Relaxed crystal structures

NiSi5P4 (I-4), relaxed in r2SCAN+rVV10:
{"group": "I-4", "cell": {"a": 8.239, "c": 5.226}, "sites": [["Ni", "2a", 0, 0, 0], ["Si", "2c", 0, 0.5, 0.25], ["Si", "8g", 0.3945, 0.2026, 0.0149], ["P", "8g", 0.1874, 0.0968, 0.2471]]}

MgSn5Si4Te12 (P312), relaxed in r2SCAN+rVV10:
{"group": "P312", "cell": {"a": 7.364, "c": 15.212}, "sites": [["Mg", "1c", "1/3", "2/3", 0], ["Sn", "1f", "2/3", "1/3", 0.5], ["Sn", "2h", "1/3", "2/3", 0.2421], ["Sn", "2i", "2/3", "1/3", 0.2452], ["Si", "2g", 0, 0, 0.1623], ["Si", "2g", 0, 0, 0.318], ["Te", "6l", 0.3287, 1.0023, 0.111], ["Te", "6l", 0.6723, -0.0089, 0.3732]]}

MgSn5Si4Se12 (P312), relaxed in r2SCAN+rVV10:
{"group": "P312", "cell": {"a": 6.865, "c": 14.533}, "sites": [["Mg", "1c", "1/3", "2/3", 0], ["Sn", "1f", "2/3", "1/3", 0.5], ["Sn", "2h", "1/3", "2/3", 0.2498], ["Sn", "2i", "2/3", "1/3", 0.2331], ["Si", "2g", 0, 0, 0.1565], ["Si", "2g", 0, 0, 0.3191], ["Se", "6l", 0.3128, 0.9875, 0.1098], ["Se", "6l", 0.6879, 1.0053, 0.37]]}

MgSn3Si2Te8 (R-3m), relaxed in r2SCAN+rVV10:
{"group": "R-3m", "cell": {"a": 8.387, "c": 22.082}, "sites": [["Mg", "3a", 0, 0, 0], ["Sn", "9d", 0.5, 0, 0.5], ["Si", "6c", 0, 0, 0.3705], ["Te", "6c", 0, 0, 0.2536], ["Te", "18h", 0.1679, 0.8321, 0.0795]]}

InAlSi2Te6 (I4/mcm), relaxed in r2SCAN+rVV10:
{"group": "I4/mcm", "cell": {"a": 8.366, "c": 19.626}, "sites": [["In", "4a", 0, 0, 0.25], ["Al", "4b", 0, 0.5, 0.25], ["Si", "8g", 0, 0.5, 0.0828], ["Te", "8h", 0.1634, 0.6634, 0], ["Te", "16l", 0.1687, 0.6687, 0.3369]]}

InAlSi2Se6 (I4/mcm), relaxed in r2SCAN+rVV10:
{"group": "I4/mcm", "cell": {"a": 7.981, "c": 17.934}, "sites": [["In", "4a", 0, 0, 0.25], ["Al", "4b", 0, 0.5, 0.25], ["Si", "8g", 0, 0.5, 0.0823], ["Se", "8h", 0.1545, 0.6545, 0], ["Se", "16l", 0.1588, 0.6588, 0.3381]]}

InAlSi2Se6 (P4/mbm), relaxed in r2SCAN+rVV10:
{"group": "P4/mbm", "cell": {"a": 8.007, "c": 17.952}, "sites": [["In", "4e", 0, 0, 0.0973], ["Al", "4f", 0, 0.5, 0.0836], ["Si", "4f", 0, 0.5, 0.2535], ["Si", "4f", 0, 0.5, 0.4179], ["Se", "4g", 0.1638, 0.6638, 0], ["Se", "8k", 0.3424, 0.8424, 0.1737], ["Se", "8k", 0.154, 0.654, 0.3358], ["Se", "4h", 0.346, 0.846, 0.5]]}

InAlSi2Se4S2 (I4/mcm), relaxed in r2SCAN+rVV10:
{"group": "I4/mcm", "cell": {"a": 7.963, "c": 17.59}, "sites": [["In", "4a", 0, 0, 0.25], ["Al", "4b", 0, 0.5, 0.25], ["Si", "8g", 0, 0.5, 0.0795], ["S", "8h", 0.1438, 0.6438, 0], ["Se", "16l", 0.159, 0.659, 0.3399]]}

InAlSi2Se4S2 (C2), relaxed in r2SCAN+rVV10:
{"group": "C2", "cell": {"a": 6.338, "b": 10.829, "c": 6.677, "beta": 90.28}, "sites": [["In", "2a", 0, 0, 0], ["Al", "2a", 0, 0.3403, 0], ["Si", "4c", 0.0041, 0.6622, 0.1681], ["Se", "4c", 0.157, 0.1767, 0.2557], ["Se", "4c", 0.1894, 0.8342, 0.2575], ["S", "4c", 0.1537, 0.4902, 0.237]]}

InAlSi2Se4S2 (P1), relaxed in r2SCAN+rVV10:
{"group": "P1", "cell": {"a": 6.449, "b": 6.346, "c": 6.346, "alpha": 99.76, "beta": 98.24, "gamma": 101.05}, "sites": [["In", "1a", 0.6, 0.59, 0.6], ["Al", "1a", 0.1593, 0.7499, 0.0453], ["Si", "1a", 0.0258, 0.1559, 0.7718], ["Si", "1a", 0.7501, 0.0047, 0.2007], ["Se", "1a", 0.4376, -0.0178, 0.3268], ["Se", "1a", 0.2875, 0.4195, -0.0042], ["Se", "1a", -0.0104, 0.2818, 0.4522], ["S", "1a", 0.1158, 0.8504, 0.7206], ["S", "1a", 0.8405, 0.6998, 0.1606], ["Se", "1a", 0.6968, 0.1219, 0.8779]]}
